Relaxed structures from a DFT study of Al at the Σ27 (115)[1-10] symmetric tilt grain boundary in fcc Cu

They can include metastable forms and reference structures, such as a clean host or a free molecule. Learned potentials proposed many of the starting structures, and made any amorphous part.

A periodic cell (AlCu215), relaxed in r2SCAN with the first 30 atoms held:
216
Lattice="7.5851 0 0 0 13.1378 0 0 0 24.9664" pbc="T T T"
Cu 0 7.559 0.283
Cu 2.528 7.559 0.283
Cu 5.057 7.559 0.283
Cu 1.264 2.945 0.716
Cu 3.793 2.945 0.716
Cu 6.321 2.945 0.716
Cu 1.264 5.498 1.005
Cu 3.793 5.498 1.005
Cu 6.321 5.498 1.005
Cu 0 10.713 0.956
Cu 2.528 10.713 0.956
Cu 5.057 10.713 0.956
Cu 1.264 12.79 1.396
Cu 3.793 12.79 1.396
Cu 6.321 12.79 1.396
Cu 1.264 6.221 23.57
Cu 3.793 6.221 23.57
Cu 6.321 6.221 23.57
Cu 0 4.144 24.01
Cu 2.528 4.144 24.01
Cu 5.057 4.144 24.01
Cu 1.264 12.067 23.961
Cu 3.793 12.067 23.961
Cu 6.321 12.067 23.961
Cu 1.264 9.514 24.25
Cu 3.793 9.514 24.25
Cu 6.321 9.514 24.25
Cu 0 0.99 24.683
Cu 2.528 0.99 24.683
Cu 5.057 0.99 24.683
Cu 1.262 8.72 2.034
Cu 3.79 8.72 2.033
Cu 6.319 8.72 2.034
Cu 0.003 1.591 2.287
Cu 2.531 1.591 2.286
Cu 5.06 1.591 2.287
Cu 2.526 4.09 2.634
Cu 5.055 4.09 2.634
Cu 7.583 4.09 2.634
Cu 2.522 6.681 3.004
Cu 5.05 6.682 3.004
Cu 7.579 6.681 3.004
Cu 1.263 10.974 3.087
Cu 3.791 10.974 3.088
Cu 6.32 10.974 3.087
Cu 1.267 0.131 3.815
Cu 3.795 0.13 3.812
Cu 6.323 0.131 3.815
Cu 1.261 2.544 4.233
Cu 3.789 2.545 4.231
Cu 6.317 2.545 4.232
Cu 2.522 9.145 4.171
Cu 5.051 9.145 4.172
Cu 7.579 9.144 4.171
Cu 1.257 4.983 4.603
Cu 3.785 4.982 4.602
Cu 6.314 4.983 4.603
Cu 1.251 7.342 5.238
Cu 3.78 7.342 5.236
Cu 6.308 7.342 5.238
Cu 2.525 11.63 5.163
Cu 5.053 11.63 5.162
Cu 7.582 11.628 5.16
Cu 2.525 0.909 5.806
Cu 5.049 0.909 5.805
Cu 7.579 0.908 5.807
Cu 2.517 3.297 6.236
Cu 5.043 3.297 6.235
Cu 7.573 3.299 6.234
Cu 1.254 9.863 6.241
Cu 3.782 9.863 6.241
Cu 6.311 9.863 6.241
Cu 2.514 5.682 6.669
Cu 5.041 5.683 6.669
Cu 7.57 5.685 6.67
Cu 1.255 12.384 7.238
Cu 3.784 12.388 7.243
Cu 6.312 12.383 7.237
Cu 2.511 8.096 7.32
Cu 5.039 8.096 7.32
Cu 7.568 8.098 7.321
Cu 1.257 1.607 7.865
Cu 3.779 1.611 7.871
Cu 6.299 1.605 7.866
Cu 3.774 4.043 8.247
Cu 6.296 4.049 8.243
Cu 1.25 4.051 8.243
Cu 2.514 10.583 8.31
Cu 5.042 10.582 8.31
Cu 7.571 10.582 8.31
Cu 1.244 6.459 8.671
Cu 3.772 6.453 8.67
Cu 6.299 6.458 8.671
Cu 1.244 8.752 9.398
Cu 3.773 8.751 9.396
Cu 6.301 8.752 9.398
Cu 2.517 13.041 9.475
Cu 5.038 13.039 9.474
Cu 7.569 13.026 9.47
Cu 2.521 2.49 9.855
Cu 5.029 2.488 9.856
Al 7.568 2.484 9.86
Cu 2.506 4.995 10.205
Cu 5.03 4.993 10.205
Cu 7.561 5.007 10.207
Cu 1.248 11.006 10.449
Cu 3.775 11.006 10.447
Cu 6.304 11.005 10.45
Cu 1.248 6.94 11.096
Cu 3.774 6.939 11.094
Cu 6.298 6.939 11.096
Cu 1.257 1.061 11.496
Cu 3.775 1.07 11.491
Cu 6.295 1.058 11.495
Cu 2.508 9.019 11.531
Cu 5.035 9.02 11.53
Cu 7.564 9.015 11.532
Cu 1.245 3.641 11.789
Cu 3.768 3.631 11.781
Cu 6.291 3.639 11.789
Cu 2.513 12.14 12.215
Cu 5.037 12.139 12.215
Cu 7.568 12.14 12.217
Cu 2.512 5.597 12.772
Cu 5.037 5.596 12.772
Cu 7.567 5.6 12.774
Cu 1.241 10.192 13.218
Cu 3.769 10.191 13.22
Cu 6.298 10.192 13.219
Cu 7.562 2.427 13.45
Cu 2.507 2.428 13.452
Cu 5.032 2.428 13.452
Cu 1.25 7.649 13.5
Cu 3.778 7.65 13.498
Cu 6.306 7.649 13.5
Cu 1.247 0.351 13.892
Cu 3.774 0.35 13.888
Cu 6.302 0.351 13.891
Cu 1.248 4.428 14.518
Cu 3.776 4.427 14.518
Cu 6.304 4.428 14.518
Cu 2.503 11.553 14.785
Cu 5.033 11.553 14.785
Cu 7.561 11.552 14.785
Cu 2.513 9.056 15.132
Cu 5.041 9.056 15.132
Cu 7.57 9.056 15.132
Cu 2.516 6.467 15.493
Cu 5.044 6.466 15.493
Cu 7.573 6.467 15.494
Cu 1.241 2.172 15.581
Cu 3.77 2.171 15.581
Cu 6.299 2.172 15.581
Cu 1.238 13.015 16.313
Cu 3.766 13.015 16.312
Cu 6.295 13.015 16.313
Cu 2.514 4.005 16.658
Cu 5.042 4.005 16.658
Cu 7.571 4.006 16.657
Cu 1.247 10.605 16.731
Cu 3.776 10.605 16.73
Cu 6.304 10.604 16.73
Cu 1.254 8.168 17.095
Cu 3.783 8.168 17.094
Cu 6.311 8.168 17.095
Cu 2.509 1.519 17.658
Cu 5.038 1.519 17.658
Cu 7.566 1.519 17.659
Cu 1.258 5.809 17.723
Cu 3.786 5.809 17.723
Cu 6.314 5.809 17.723
Cu 2.511 12.241 18.308
Cu 5.039 12.241 18.308
Cu 7.567 12.24 18.308
Cu 1.254 3.291 18.726
Cu 3.782 3.291 18.726
Cu 6.311 3.291 18.725
Cu 2.519 9.855 18.731
Cu 5.047 9.855 18.731
Cu 7.576 9.855 18.732
Cu 2.527 7.47 19.155
Cu 5.055 7.47 19.155
Cu 7.584 7.47 19.155
Cu 1.25 0.764 19.737
Cu 3.779 0.764 19.737
Cu 6.307 0.764 19.737
Cu 2.527 5.057 19.803
Cu 5.056 5.057 19.803
Cu 7.584 5.057 19.803
Cu 1.255 11.542 20.37
Cu 3.783 11.542 20.37
Cu 6.311 11.542 20.369
Cu 1.263 9.107 20.733
Cu 3.791 9.107 20.733
Cu 6.319 9.107 20.733
Cu 2.522 2.573 20.793
Cu 5.051 2.573 20.793
Cu 7.579 2.573 20.793
Cu 1.271 6.697 21.151
Cu 3.799 6.697 21.15
Cu 6.328 6.697 21.15
Cu 1.264 4.403 21.879
Cu 3.793 4.403 21.879
Cu 6.321 4.403 21.879
Cu 2.521 0.106 21.965
Cu 5.049 0.106 21.965
Cu 7.578 0.106 21.965
Cu 2.525 10.654 22.335
Cu 5.054 10.654 22.335
Cu 7.582 10.653 22.334
Cu 0.005 8.159 22.679
Cu 2.533 8.158 22.68
Cu 5.061 8.158 22.679
Cu 1.262 2.147 22.931
Cu 3.79 2.147 22.93
Cu 6.318 2.147 22.93

A periodic cell (AlCu215), relaxed in r2SCAN with the first 30 atoms held:
216
Lattice="7.5851 0 0 0 13.1378 0 0 0 24.9664" pbc="T T T"
Cu 0 7.559 0.283
Cu 2.528 7.559 0.283
Cu 5.057 7.559 0.283
Cu 1.264 2.945 0.716
Cu 3.793 2.945 0.716
Cu 6.321 2.945 0.716
Cu 1.264 5.498 1.005
Cu 3.793 5.498 1.005
Cu 6.321 5.498 1.005
Cu 0 10.713 0.956
Cu 2.528 10.713 0.956
Cu 5.057 10.713 0.956
Cu 1.264 12.79 1.396
Cu 3.793 12.79 1.396
Cu 6.321 12.79 1.396
Cu 1.264 6.221 23.57
Cu 3.793 6.221 23.57
Cu 6.321 6.221 23.57
Cu 0 4.144 24.01
Cu 2.528 4.144 24.01
Cu 5.057 4.144 24.01
Cu 1.264 12.067 23.961
Cu 3.793 12.067 23.961
Cu 6.321 12.067 23.961
Cu 1.264 9.514 24.25
Cu 3.793 9.514 24.25
Cu 6.321 9.514 24.25
Cu 0 0.99 24.683
Cu 2.528 0.99 24.683
Cu 5.057 0.99 24.683
Cu 1.262 8.719 2.033
Cu 3.79 8.719 2.033
Cu 6.319 8.718 2.034
Cu 0.003 1.59 2.287
Cu 2.531 1.59 2.287
Cu 5.06 1.59 2.287
Cu 2.526 4.088 2.632
Cu 5.055 4.088 2.632
Cu 7.583 4.088 2.633
Cu 2.523 6.678 3.001
Cu 5.052 6.679 3.002
Cu 7.58 6.679 3.003
Cu 1.262 10.972 3.089
Cu 3.791 10.972 3.089
Cu 6.32 10.972 3.089
Cu 1.265 0.13 3.817
Cu 3.794 0.13 3.817
Cu 6.322 0.13 3.817
Cu 1.261 2.541 4.233
Cu 3.79 2.542 4.233
Cu 6.318 2.541 4.234
Cu 2.522 9.14 4.169
Cu 5.051 9.14 4.17
Cu 7.579 9.14 4.171
Cu 1.258 4.977 4.599
Cu 3.786 4.976 4.599
Cu 6.314 4.977 4.599
Cu 1.253 7.334 5.233
Cu 3.78 7.334 5.23
Cu 6.308 7.335 5.233
Cu 2.524 11.628 5.165
Cu 5.053 11.628 5.165
Cu 7.581 11.627 5.166
Cu 2.522 0.907 5.812
Cu 5.051 0.906 5.812
Cu 7.579 0.905 5.813
Cu 2.517 3.291 6.238
Cu 5.046 3.291 6.238
Cu 7.574 3.29 6.238
Cu 1.254 9.856 6.238
Cu 3.782 9.856 6.234
Cu 6.31 9.856 6.238
Cu 2.514 5.675 6.665
Cu 5.041 5.674 6.665
Cu 7.571 5.673 6.664
Cu 1.256 12.383 7.245
Cu 3.784 12.386 7.242
Cu 6.312 12.383 7.244
Cu 2.513 8.088 7.312
Cu 5.037 8.088 7.311
Cu 7.568 8.086 7.311
Cu 1.251 1.604 7.877
Cu 3.779 1.607 7.876
Cu 6.307 1.605 7.877
Cu 1.245 4.037 8.244
Cu 3.773 4.039 8.244
Cu 6.302 4.037 8.244
Cu 2.518 10.577 8.301
Cu 5.038 10.577 8.3
Cu 7.57 10.576 8.304
Cu 1.243 6.446 8.662
Cu 6.298 6.446 8.661
Cu 3.77 6.452 8.668
Cu 1.251 8.744 9.385
Cu 3.773 8.747 9.394
Cu 6.294 8.745 9.385
Cu 2.516 13.044 9.47
Cu 5.039 13.046 9.471
Cu 7.57 13.047 9.469
Cu 2.509 2.487 9.847
Cu 5.038 2.49 9.847
Cu 7.566 2.489 9.848
Cu 2.504 4.984 10.193
Cu 5.029 4.985 10.193
Cu 7.559 4.985 10.192
Cu 1.254 11.016 10.433
Cu 3.776 11.007 10.443
Cu 6.296 11.017 10.433
Cu 1.249 6.92 11.088
Cu 3.769 6.927 11.089
Cu 6.291 6.92 11.087
Cu 1.246 1.071 11.474
Cu 3.775 1.077 11.478
Cu 6.303 1.071 11.475
Cu 2.511 9.013 11.532
Cu 5.029 9.012 11.533
Al 7.563 9.016 11.539
Cu 1.238 3.629 11.764
Cu 3.766 3.627 11.764
Cu 6.294 3.629 11.764
Cu 7.567 12.148 12.207
Cu 2.514 12.156 12.207
Cu 5.035 12.155 12.208
Cu 2.51 5.58 12.767
Cu 5.032 5.581 12.767
Cu 7.564 5.582 12.765
Cu 1.248 10.208 13.23
Cu 3.768 10.203 13.218
Cu 6.288 10.205 13.232
Cu 2.502 2.445 13.445
Cu 5.031 2.445 13.445
Cu 7.559 2.444 13.443
Cu 1.252 7.64 13.504
Cu 3.776 7.647 13.495
Cu 6.3 7.638 13.504
Cu 1.244 0.363 13.878
Cu 3.773 0.368 13.881
Cu 6.301 0.363 13.879
Cu 1.244 4.439 14.528
Cu 3.772 4.438 14.53
Cu 6.301 4.439 14.527
Cu 2.506 11.571 14.785
Cu 5.026 11.57 14.785
Cu 7.559 11.57 14.788
Cu 2.515 9.063 15.132
Cu 5.036 9.062 15.132
Cu 7.569 9.062 15.131
Cu 2.515 6.477 15.498
Cu 5.041 6.476 15.499
Cu 7.571 6.474 15.502
Cu 1.24 2.179 15.575
Cu 3.768 2.18 15.576
Cu 6.297 2.179 15.575
Cu 1.237 13.027 16.308
Cu 3.764 13.028 16.31
Cu 6.291 13.026 16.308
Cu 2.511 4.009 16.665
Cu 5.041 4.008 16.665
Cu 7.568 4.008 16.664
Cu 1.247 10.614 16.727
Cu 3.774 10.614 16.729
Cu 6.301 10.614 16.727
Cu 1.254 8.177 17.095
Cu 3.781 8.176 17.098
Cu 6.31 8.177 17.095
Cu 2.507 1.526 17.657
Cu 5.036 1.526 17.656
Cu 7.564 1.525 17.655
Cu 1.256 5.816 17.725
Cu 3.784 5.815 17.725
Cu 6.312 5.816 17.725
Cu 2.509 12.248 18.304
Cu 5.038 12.248 18.304
Cu 7.566 12.248 18.303
Cu 1.252 3.292 18.731
Cu 3.781 3.293 18.731
Cu 6.31 3.292 18.731
Cu 2.518 9.862 18.73
Cu 5.046 9.862 18.73
Cu 7.575 9.862 18.728
Cu 2.525 7.476 19.156
Cu 5.053 7.476 19.156
Cu 7.582 7.476 19.155
Cu 1.249 0.768 19.735
Cu 3.778 0.768 19.736
Cu 6.306 0.768 19.735
Cu 2.526 5.061 19.803
Cu 5.054 5.061 19.803
Cu 7.583 5.061 19.802
Cu 1.254 11.546 20.366
Cu 3.783 11.547 20.367
Cu 6.311 11.546 20.366
Cu 1.261 9.111 20.733
Cu 3.789 9.111 20.733
Cu 6.318 9.111 20.732
Cu 2.521 2.574 20.796
Cu 5.05 2.575 20.795
Cu 7.578 2.574 20.796
Cu 1.269 6.7 21.151
Cu 3.797 6.7 21.151
Cu 6.326 6.7 21.15
Cu 1.263 4.405 21.879
Cu 3.792 4.405 21.88
Cu 6.32 4.405 21.879
Cu 2.521 0.108 21.965
Cu 5.05 0.108 21.964
Cu 7.578 0.107 21.965
Cu 2.525 10.656 22.333
Cu 5.053 10.656 22.332
Cu 7.582 10.656 22.333
Cu 0.004 8.16 22.679
Cu 2.532 8.16 22.679
Cu 5.061 8.16 22.679
Cu 1.262 2.148 22.931
Cu 3.79 2.148 22.931
Cu 6.318 2.148 22.931

A periodic cell (AlCu215), relaxed in r2SCAN with the first 30 atoms held:
216
Lattice="7.5851 0 0 0 13.1378 0 0 0 24.9664" pbc="T T T"
Cu 0 7.559 0.283
Cu 2.528 7.559 0.283
Cu 5.057 7.559 0.283
Cu 1.264 2.945 0.716
Cu 3.793 2.945 0.716
Cu 6.321 2.945 0.716
Cu 1.264 5.498 1.005
Cu 3.793 5.498 1.005
Cu 6.321 5.498 1.005
Cu 0 10.713 0.956
Cu 2.528 10.713 0.956
Cu 5.057 10.713 0.956
Cu 1.264 12.79 1.396
Cu 3.793 12.79 1.396
Cu 6.321 12.79 1.396
Cu 1.264 6.221 23.57
Cu 3.793 6.221 23.57
Cu 6.321 6.221 23.57
Cu 0 4.144 24.01
Cu 2.528 4.144 24.01
Cu 5.057 4.144 24.01
Cu 1.264 12.067 23.961
Cu 3.793 12.067 23.961
Cu 6.321 12.067 23.961
Cu 1.264 9.514 24.25
Cu 3.793 9.514 24.25
Cu 6.321 9.514 24.25
Cu 0 0.99 24.683
Cu 2.528 0.99 24.683
Cu 5.057 0.99 24.683
Cu 1.261 8.722 2.032
Cu 3.79 8.721 2.032
Cu 6.319 8.722 2.032
Cu 0.003 1.592 2.286
Cu 2.531 1.592 2.286
Cu 5.06 1.592 2.287
Cu 2.526 4.09 2.632
Cu 5.055 4.09 2.632
Cu 7.583 4.09 2.633
Cu 2.522 6.682 3.001
Cu 5.051 6.682 3.001
Cu 7.579 6.682 3.004
Cu 1.263 10.976 3.089
Cu 3.791 10.976 3.089
Cu 6.32 10.976 3.089
Cu 1.266 0.136 3.816
Cu 3.794 0.136 3.816
Cu 6.323 0.135 3.815
Cu 1.261 2.547 4.233
Cu 3.789 2.547 4.231
Cu 6.318 2.547 4.233
Cu 2.522 9.145 4.168
Cu 5.05 9.145 4.168
Cu 7.578 9.145 4.169
Cu 1.256 4.982 4.601
Cu 3.784 4.984 4.597
Cu 6.312 4.983 4.6
Cu 1.251 7.342 5.234
Cu 3.779 7.342 5.232
Cu 6.307 7.342 5.235
Cu 2.524 11.638 5.163
Cu 5.053 11.638 5.163
Cu 7.581 11.636 5.163
Cu 2.523 0.917 5.811
Cu 5.051 0.916 5.811
Cu 7.58 0.914 5.81
Cu 2.519 3.301 6.236
Cu 5.043 3.302 6.235
Cu 7.573 3.299 6.238
Cu 1.254 9.866 6.232
Cu 3.782 9.869 6.231
Cu 6.309 9.867 6.233
Cu 2.514 5.686 6.666
Cu 5.037 5.686 6.665
Cu 7.568 5.686 6.667
Cu 1.255 12.395 7.239
Cu 3.783 12.397 7.241
Cu 6.312 12.395 7.239
Cu 2.513 8.102 7.311
Cu 5.036 8.102 7.311
Cu 7.567 8.103 7.313
Cu 1.25 1.617 7.875
Cu 3.778 1.621 7.875
Cu 6.306 1.616 7.875
Cu 1.249 4.048 8.243
Cu 6.293 4.047 8.244
Cu 3.772 4.051 8.248
Cu 2.514 10.589 8.297
Cu 5.041 10.589 8.297
Cu 7.57 10.589 8.297
Cu 1.251 6.469 8.665
Cu 3.771 6.461 8.67
Cu 6.291 6.468 8.665
Cu 1.244 8.767 9.389
Cu 3.772 8.76 9.39
Cu 6.299 8.767 9.389
Cu 2.513 13.058 9.464
Cu 5.04 13.057 9.464
Cu 7.569 13.052 9.461
Cu 2.512 2.495 9.856
Cu 5.034 2.493 9.856
Cu 7.566 2.485 9.858
Cu 2.512 4.998 10.213
Cu 5.025 4.998 10.213
Al 7.562 4.996 10.215
Cu 1.247 11.027 10.43
Cu 3.775 11.028 10.427
Cu 6.304 11.027 10.43
Cu 1.254 6.964 11.097
Cu 3.774 6.958 11.093
Cu 6.292 6.963 11.096
Cu 1.249 1.055 11.478
Cu 3.775 1.066 11.482
Cu 6.302 1.054 11.477
Cu 2.509 9.048 11.52
Cu 5.032 9.048 11.52
Cu 7.563 9.042 11.522
Cu 1.245 3.612 11.791
Cu 3.767 3.623 11.786
Cu 6.29 3.611 11.79
Cu 2.512 12.136 12.21
Cu 5.037 12.136 12.21
Cu 7.567 12.135 12.212
Cu 2.513 5.596 12.769
Cu 5.037 5.596 12.769
Cu 7.567 5.597 12.772
Cu 1.24 10.194 13.223
Cu 3.768 10.193 13.226
Cu 6.296 10.193 13.224
Cu 2.508 2.413 13.454
Cu 5.029 2.414 13.454
Cu 7.561 2.413 13.452
Cu 1.249 7.654 13.496
Cu 3.777 7.654 13.492
Cu 6.306 7.654 13.496
Cu 1.245 0.342 13.885
Cu 3.773 0.341 13.886
Cu 6.301 0.342 13.885
Cu 1.248 4.418 14.514
Cu 3.776 4.419 14.514
Cu 6.303 4.418 14.514
Cu 7.559 11.55 14.788
Cu 2.502 11.55 14.789
Cu 5.031 11.551 14.79
Cu 2.512 9.053 15.133
Cu 5.04 9.052 15.134
Cu 7.569 9.054 15.135
Cu 2.517 6.463 15.486
Cu 5.044 6.462 15.486
Cu 7.573 6.461 15.487
Cu 1.241 2.165 15.581
Cu 3.769 2.166 15.583
Cu 6.298 2.165 15.581
Cu 1.236 13.011 16.313
Cu 3.765 13.012 16.312
Cu 6.294 13.012 16.313
Cu 2.513 4.003 16.655
Cu 5.042 4.003 16.655
Cu 7.57 4.003 16.654
Cu 1.247 10.601 16.733
Cu 3.775 10.6 16.733
Cu 6.303 10.601 16.733
Cu 1.254 8.164 17.094
Cu 3.782 8.163 17.094
Cu 6.31 8.164 17.094
Cu 2.508 1.515 17.659
Cu 5.037 1.515 17.659
Cu 7.565 1.515 17.659
Cu 1.258 5.806 17.721
Cu 3.786 5.806 17.721
Cu 6.314 5.806 17.721
Cu 2.51 12.238 18.308
Cu 5.038 12.238 18.308
Cu 7.567 12.238 18.308
Cu 1.253 3.289 18.724
Cu 3.782 3.289 18.724
Cu 6.31 3.289 18.724
Cu 2.519 9.852 18.733
Cu 5.047 9.852 18.732
Cu 7.576 9.852 18.732
Cu 2.526 7.467 19.155
Cu 5.054 7.467 19.155
Cu 7.583 7.467 19.154
Cu 1.25 0.762 19.738
Cu 3.778 0.762 19.738
Cu 6.306 0.762 19.738
Cu 2.527 5.056 19.802
Cu 5.055 5.055 19.802
Cu 7.583 5.056 19.802
Cu 1.255 11.54 20.369
Cu 3.783 11.54 20.369
Cu 6.311 11.54 20.369
Cu 1.262 9.105 20.734
Cu 3.79 9.105 20.733
Cu 6.319 9.105 20.733
Cu 2.522 2.572 20.792
Cu 5.05 2.572 20.792
Cu 7.579 2.572 20.792
Cu 1.27 6.696 21.151
Cu 3.798 6.696 21.151
Cu 6.327 6.696 21.151
Cu 1.264 4.402 21.879
Cu 3.792 4.402 21.879
Cu 6.321 4.402 21.879
Cu 2.521 0.105 21.966
Cu 5.049 0.105 21.965
Cu 7.578 0.105 21.965
Cu 2.525 10.653 22.335
Cu 5.053 10.653 22.334
Cu 7.582 10.653 22.334
Cu 0.004 8.157 22.68
Cu 2.533 8.158 22.68
Cu 5.061 8.158 22.679
Cu 1.261 2.146 22.93
Cu 3.79 2.146 22.93
Cu 6.318 2.146 22.93

A slab (AlCu215), relaxed in r2SCAN with the first 30 atoms held:
216
Lattice="7.5851 0 0 0 13.1378 0 0 0 37.52" pbc="T T F"
Cu 1.266 6.223 17.369
Cu 3.794 6.223 17.369
Cu 6.323 6.223 17.369
Cu 1.266 12.188 17.697
Cu 3.794 12.188 17.697
Cu 6.323 12.188 17.697
Cu 0.002 4.132 17.846
Cu 2.53 4.132 17.846
Cu 5.058 4.132 17.846
Cu 1.266 9.626 17.923
Cu 3.794 9.626 17.923
Cu 6.323 9.626 17.923
Cu 0.002 1.092 18.563
Cu 2.53 1.092 18.563
Cu 5.058 1.092 18.563
Cu 0.002 7.661 18.952
Cu 2.53 7.661 18.952
Cu 5.058 7.661 18.952
Cu 1.266 3.057 19.593
Cu 3.794 3.057 19.593
Cu 6.323 3.057 19.593
Cu 0.002 10.701 19.669
Cu 2.53 10.701 19.669
Cu 5.058 10.701 19.669
Cu 1.266 5.619 19.819
Cu 3.794 5.619 19.819
Cu 6.323 5.619 19.819
Cu 1.266 12.792 20.146
Cu 3.794 12.792 20.146
Cu 6.323 12.792 20.146
Cu 2.512 5.335 6.495
Cu 5.04 5.335 6.495
Cu 7.568 5.335 6.495
Cu 1.251 9.743 7.048
Cu 3.78 9.743 7.048
Cu 6.308 9.744 7.048
Cu 2.514 2.806 7.162
Cu 5.043 2.807 7.161
Cu 7.571 2.806 7.162
Cu 1.255 0.559 7.467
Cu 3.784 0.559 7.466
Cu 6.312 0.559 7.466
Cu 1.249 7.218 7.538
Cu 3.778 7.218 7.538
Cu 6.306 7.218 7.538
Cu 2.515 11.551 8.202
Cu 5.043 11.551 8.202
Cu 7.571 11.551 8.202
Cu 1.248 4.643 8.419
Cu 3.777 4.643 8.419
Cu 6.305 4.643 8.419
Cu 2.516 8.921 8.935
Cu 5.045 8.921 8.935
Cu 7.573 8.921 8.935
Cu 1.248 2.261 9.216
Cu 3.776 2.261 9.215
Cu 6.305 2.261 9.215
Cu 2.515 6.474 9.625
Cu 5.044 6.474 9.625
Cu 7.572 6.474 9.625
Cu 1.25 13.013 9.819
Cu 3.778 13.013 9.818
Cu 6.307 13.013 9.818
Cu 1.256 10.633 10.334
Cu 3.784 10.633 10.334
Cu 6.312 10.633 10.334
Cu 2.515 4.001 10.491
Cu 5.043 4 10.491
Cu 7.572 4.001 10.491
Cu 1.255 8.223 10.975
Cu 3.784 8.224 10.974
Cu 6.312 8.224 10.974
Cu 2.517 1.517 11.254
Cu 5.045 1.517 11.254
Cu 7.573 1.517 11.254
Cu 1.257 5.775 11.681
Cu 3.786 5.775 11.681
Cu 6.314 5.775 11.681
Cu 2.521 12.274 11.888
Cu 5.05 12.274 11.888
Cu 7.577 12.274 11.888
Cu 2.526 9.914 12.442
Cu 5.054 9.914 12.443
Cu 7.583 9.914 12.442
Cu 1.258 3.222 12.521
Cu 3.787 3.222 12.522
Cu 6.315 3.222 12.522
Cu 2.527 7.495 12.997
Cu 5.055 7.495 12.997
Cu 7.583 7.495 12.997
Cu 1.257 0.788 13.368
Cu 3.785 0.788 13.369
Cu 6.313 0.788 13.369
Cu -0.001 4.985 13.671
Cu 2.528 4.985 13.671
Cu 5.057 4.985 13.67
Cu 1.263 11.582 14.011
Cu 3.792 11.583 14.012
Cu 6.32 11.582 14.012
Cu 1.267 9.148 14.482
Cu 3.795 9.148 14.482
Cu 6.324 9.148 14.482
Cu 2.526 2.526 14.599
Cu 5.054 2.526 14.599
Cu 7.583 2.526 14.599
Cu 1.269 6.678 14.953
Cu 3.797 6.678 14.954
Cu 6.325 6.678 14.954
Cu 2.524 0.13 15.626
Cu 5.053 0.129 15.627
Cu 7.581 0.13 15.626
Cu 1.265 4.364 15.723
Cu 3.793 4.363 15.724
Cu 6.321 4.363 15.724
Cu 0.001 10.745 16.03
Cu 2.529 10.745 16.03
Cu 5.058 10.745 16.03
Cu 0.006 8.187 16.425
Cu 2.534 8.187 16.424
Cu 5.063 8.187 16.424
Cu 1.263 2.1 16.737
Cu 3.791 2.1 16.736
Cu 6.32 2.1 16.736
Cu 1.263 8.671 20.777
Cu 3.791 8.671 20.778
Cu 6.32 8.671 20.778
Cu 0.006 1.617 21.09
Cu 2.535 1.617 21.09
Cu 5.063 1.618 21.091
Cu 0.001 4.176 21.485
Cu 2.529 4.176 21.485
Cu 5.058 4.175 21.482
Cu 1.266 10.933 21.791
Cu 3.794 10.933 21.792
Cu 6.322 10.933 21.792
Cu 2.522 6.699 21.89
Cu 5.051 6.7 21.885
Cu 7.581 6.699 21.89
Cu 1.269 0.109 22.561
Cu 3.798 0.11 22.563
Cu 6.325 0.109 22.562
Cu 2.525 9.096 22.916
Cu 5.054 9.096 22.916
Cu 7.583 9.095 22.915
Cu 1.267 2.579 23.033
Cu 3.795 2.58 23.035
Cu 6.324 2.58 23.035
Cu 1.262 5.014 23.501
Cu 3.793 5.013 23.499
Cu 6.317 5.013 23.497
Cu 0 11.554 23.844
Cu 2.529 11.554 23.845
Cu 5.057 11.553 23.845
Cu 3.785 7.356 24.143
Cu 6.313 7.356 24.143
Cu 1.256 7.357 24.151
Cu 0 0.927 24.519
Cu 2.527 0.928 24.52
Cu 5.056 0.931 24.519
Cu 1.26 9.792 24.997
Cu 3.788 9.791 24.992
Cu 6.317 9.791 24.992
Cu 2.526 3.346 25.073
Cu 5.055 3.35 25.076
Cu 7.584 3.345 25.074
Cu 2.523 5.703 25.621
Cu 5.048 5.708 25.628
Cu 7.572 5.703 25.622
Cu 1.259 12.345 25.834
Cu 3.788 12.349 25.832
Cu 6.314 12.35 25.831
Cu 2.522 8.086 26.26
Cu 5.046 8.087 26.258
Cu 7.57 8.086 26.26
Cu 1.256 1.656 26.542
Cu 3.785 1.657 26.543
Cu 6.313 1.658 26.543
Cu 2.522 10.578 27.022
Cu 5.046 10.574 27.02
Cu 7.57 10.579 27.022
Cu 1.255 4.063 27.184
Cu 3.782 4.065 27.187
Cu 6.315 4.065 27.185
Cu 1.249 6.444 27.684
Cu 3.78 6.444 27.702
Cu 6.304 6.445 27.703
Cu 2.516 13.046 27.889
Cu 5.045 13.041 27.89
Cu 7.573 13.044 27.889
Cu 1.251 8.839 28.279
Cu 3.784 8.83 28.299
Cu 6.304 8.83 28.299
Cu 2.516 2.354 28.585
Cu 5.045 2.351 28.583
Cu 7.575 2.353 28.584
Cu 1.248 11.213 29.098
Cu 3.775 11.21 29.098
Cu 6.308 11.209 29.099
Cu 2.517 4.977 29.333
Cu 5.044 4.97 29.317
Cu 7.57 4.978 29.335
Cu 1.249 0.641 29.977
Cu 3.778 0.641 29.977
Cu 6.306 0.64 29.978
Al 1.258 7.094 30.135
Cu 3.795 7.122 30.072
Cu 6.302 7.122 30.072
Cu 2.515 9.363 30.362
Cu 5.043 9.378 30.36
Cu 7.571 9.362 30.362
Cu 1.251 3.157 30.48
Cu 3.782 3.162 30.475
Cu 6.306 3.161 30.476
Cu 2.512 11.896 31.024
Cu 5.04 11.896 31.023
Cu 7.57 11.895 31.025
